Relaxed structures: Ibam SiSe2(010) on Pm-3m BaSnO3(110)

2 cells of SiSe2(010) on 3 of BaSnO3(110), with [001] along [1-10]; the film is strained by +2.9% and −0.3% in the plane and −1.5% along its normal. The learned potential PET-MAD placed the film on the substrate, for up to three pairs of terminations. DFT then relaxed up to 6 Å on each side of the interface, with the rest of the substrate held and the rest of the film rigid, and the same atoms of each slab alone.

The interface (21 Ba, 63 O, 32 Se, 16 Si and 21 Sn atoms), relaxed in r2SCAN+rVV10:
153
Lattice="0 5.8312 0 -12.3698 0 0 0 0 51.84" pbc="T T F"
O -10.307 4.471 6.547
O -6.184 4.471 6.547
O -2.061 4.471 6.547
Ba -8.245 5.684 7.555
Ba -4.122 5.684 7.555
Ba 0.001 5.684 7.555
O -8.245 2.621 7.699
O -4.122 2.621 7.699
O 0.001 2.621 7.699
Sn -10.307 2.974 7.796
Sn -6.183 2.974 7.796
Sn -2.06 2.974 7.796
O -10.308 1.304 8.994
O -6.185 1.304 8.994
O -2.061 1.304 8.994
O -10.312 4.23 9.367
O -6.188 4.23 9.367
O -2.065 4.23 9.367
O -8.247 0.017 10.626
O -4.124 0.017 10.626
O -0.001 0.017 10.626
Sn -10.309 5.826 10.63
Sn -6.185 5.826 10.63
Sn -2.062 5.826 10.63
Ba -8.249 2.889 10.677
Ba -4.126 2.889 10.677
Ba -0.003 2.889 10.677
O -10.308 1.458 12.099
O -6.185 1.458 12.099
O -2.062 1.458 12.099
O -10.308 4.373 12.099
O -6.185 4.373 12.099
O -2.062 4.373 12.099
Ba -8.246 0 13.557
Ba -4.123 0 13.557
Ba 0 0 13.557
Sn -10.308 2.916 13.557
O -8.246 2.916 13.557
Sn -6.185 2.916 13.557
O -4.123 2.916 13.557
Sn -2.062 2.916 13.557
O 0 2.916 13.557
O -10.308 1.458 15.014
O -6.185 1.458 15.014
O -2.062 1.458 15.014
O -10.308 4.373 15.014
O -6.185 4.373 15.014
O -2.062 4.373 15.014
Sn -10.308 0 16.472
O -8.246 0 16.472
Sn -6.185 0 16.472
O -4.123 0 16.472
Sn -2.062 0 16.472
O 0 0 16.472
Ba -8.246 2.916 16.472
Ba -4.123 2.916 16.472
Ba 0 2.916 16.472
O -10.308 1.458 17.93
O -6.185 1.458 17.93
O -2.062 1.458 17.93
O -10.308 4.373 17.93
O -6.185 4.373 17.93
O -2.062 4.373 17.93
Ba -8.246 0 19.388
Ba -4.123 0 19.388
Ba 0 0 19.388
Sn -10.308 2.916 19.388
O -8.246 2.916 19.388
Sn -6.185 2.916 19.388
O -4.123 2.916 19.388
Sn -2.062 2.916 19.388
O 0 2.916 19.388
O -10.308 1.458 20.846
O -6.185 1.458 20.846
O -2.062 1.458 20.846
O -10.308 4.373 20.846
O -6.185 4.373 20.846
O -2.062 4.373 20.846
Sn -10.307 0.004 22.314
O -8.243 0.017 22.311
O -4.125 0.018 22.318
Sn -2.06 0.001 22.309
O 0.001 0.021 22.303
Ba -12.362 2.896 22.268
Ba -8.249 2.892 22.28
Ba -4.127 2.891 22.276
Sn -6.186 5.825 22.314
O -10.307 4.252 23.576
O -6.184 4.269 23.63
O -2.062 4.25 23.571
O -10.309 1.344 23.921
O -6.187 1.327 23.925
O -2.054 1.324 23.93
Sn -2.056 2.985 25.128
O -12.362 2.686 25.206
O -8.263 2.658 25.215
O -4.111 2.663 25.189
Sn -6.186 2.945 25.164
Sn -10.309 3.002 25.151
Ba -12.358 5.738 25.342
Ba -8.232 5.713 25.374
Ba -4.137 5.692 25.362
O -10.289 4.544 26.361
O -2.05 4.464 26.386
O -6.199 4.367 26.474
Se -6.169 0.797 28.135
Se -10.388 2.624 28.469
Se -3.675 3.619 28.802
Se -0.613 5.66 28.773
Si -5.243 5.066 29.556
Si -5.241 2.235 29.663
Si -11.55 4.152 29.714
Si -11.541 1.23 29.853
Se -6.785 3.677 30.507
Se -10.146 5.561 30.849
Se -4.267 0.687 31.021
Se -0.356 2.746 31.075
Se -7.159 0.185 33.353
Se -0.974 0.185 33.353
Se -9.725 3.079 33.355
Se -3.54 3.079 33.355
Si -8.442 4.548 34.54
Si -2.257 4.548 34.54
Si -8.441 1.63 34.561
Si -2.256 1.63 34.561
Se -9.722 0.164 35.75
Se -3.537 0.164 35.75
Se -7.162 3.102 35.749
Se -0.977 3.102 35.749
Se -6.632 0.163 38.103
Se -0.447 0.163 38.103
Se -10.251 3.1 38.101
Se -4.066 3.1 38.101
Si -11.535 1.632 39.288
Si -5.35 1.632 39.288
Si -11.534 4.546 39.309
Si -5.349 4.546 39.309
Se -10.254 0.186 40.497
Se -4.069 0.186 40.497
Se -6.63 3.079 40.498
Se -0.445 3.079 40.498
Se -7.163 0.166 42.867
Se -0.978 0.166 42.867
Se -9.718 3.085 42.869
Se -3.533 3.085 42.869
Si -8.438 1.625 44.068
Si -2.254 1.625 44.068
Si -8.441 4.542 44.07
Si -2.256 4.542 44.07
Se -9.701 0.17 45.283
Se -3.517 0.17 45.283
Se -7.183 3.084 45.284
Se -0.998 3.084 45.284

The strained slab of Ibam SiSe2(010) alone (32 Se and 16 Si atoms), relaxed in r2SCAN+rVV10:
48
Lattice="0 5.8312 0 -12.3698 0 0 0 0 30.24" pbc="T T F"
Se -6.556 0.161 6.768
Se -0.435 0.165 6.799
Se -10.302 3.08 6.759
Se -4.052 3.075 6.794
Si -11.534 1.622 8
Si -5.318 1.618 8.002
Si -11.534 4.538 7.999
Si -5.318 4.534 8.001
Se -10.23 0.164 9.179
Se -4.045 0.159 9.213
Se -6.615 3.076 9.188
Se -0.429 3.08 9.218
Se -7.137 0.18 11.563
Se -0.953 0.18 11.563
Se -9.704 3.073 11.565
Se -3.519 3.073 11.565
Si -8.421 4.543 12.75
Si -2.236 4.543 12.75
Si -8.42 1.625 12.771
Si -2.235 1.625 12.771
Se -9.701 0.158 13.959
Se -3.516 0.158 13.959
Se -7.14 3.097 13.958
Se -0.955 3.097 13.958
Se -6.611 0.158 16.313
Se -0.426 0.158 16.313
Se -10.23 3.095 16.311
Se -4.045 3.095 16.311
Si -11.513 1.627 17.498
Si -5.328 1.627 17.498
Si -11.513 4.541 17.519
Si -5.328 4.541 17.519
Se -10.233 0.181 18.706
Se -4.048 0.181 18.706
Se -6.608 3.074 18.707
Se -0.423 3.074 18.707
Se -7.142 0.161 21.077
Se -0.957 0.161 21.077
Se -9.697 3.079 21.079
Se -3.512 3.079 21.079
Si -8.417 1.619 22.278
Si -2.232 1.619 22.278
Si -8.42 4.537 22.28
Si -2.235 4.537 22.28
Se -9.68 0.165 23.493
Se -3.495 0.165 23.493
Se -7.162 3.079 23.494
Se -0.977 3.079 23.494
